Relaxed crystal structures

Li2CN2 (I4/mmm), relaxed in r2SCAN:
{"group": "I4/mmm", "cell": {"a": 3.656, "c": 8.705}, "sites": [["Li", "4d", 0, 0.5, 0.25], ["C", "2a", 0, 0, 0], ["N", "4e", 0, 0, 0.141]]}
